Relaxed crystal structures

Pd7Tl (Fm-3m), relaxed in r2SCAN:
{"group": "Fm-3m", "cell": {"a": 7.947}, "sites": [["Pd", "4a", 0, 0, 0], ["Pd", "24d", 0, 0.25, 0.25], ["Tl", "4b", 0.5, 0.5, 0.5]]}

CdIn7 (Fm-3m), relaxed in r2SCAN:
{"group": "Fm-3m", "cell": {"a": 9.378}, "sites": [["Cd", "4a", 0, 0, 0], ["In", "4b", 0.5, 0.5, 0.5], ["In", "24d", 0, 0.25, 0.25]]}

Ni7Be (Fm-3m), relaxed in r2SCAN:
{"group": "Fm-3m", "cell": {"a": 6.881}, "sites": [["Ni", "4a", 0, 0, 0], ["Ni", "24d", 0, 0.25, 0.25], ["Be", "4b", 0.5, 0.5, 0.5]]}

Co7Ir (Fm-3m), relaxed in r2SCAN:
{"group": "Fm-3m", "cell": {"a": 7.168}, "sites": [["Co", "4a", 0, 0, 0], ["Co", "24d", 0, 0.25, 0.25], ["Ir", "4b", 0.5, 0.5, 0.5]]}

Pt6AuSn (Fm-3m), relaxed in r2SCAN:
{"group": "Fm-3m", "cell": {"a": 8.011}, "sites": [["Au", "4a", 0, 0, 0], ["Pt", "24d", 0, 0.25, 0.25], ["Sn", "4b", 0.5, 0.5, 0.5]]}

In7Bi (Fm-3m), relaxed in r2SCAN:
{"group": "Fm-3m", "cell": {"a": 9.569}, "sites": [["In", "4a", 0, 0, 0], ["In", "24d", 0, 0.25, 0.25], ["Bi", "4b", 0.5, 0.5, 0.5]]}

SrTl7 (Fm-3m), relaxed in r2SCAN:
{"group": "Fm-3m", "cell": {"a": 9.884}, "sites": [["Sr", "4a", 0, 0, 0], ["Tl", "4b", 0.5, 0.5, 0.5], ["Tl", "24d", 0, 0.25, 0.25]]}
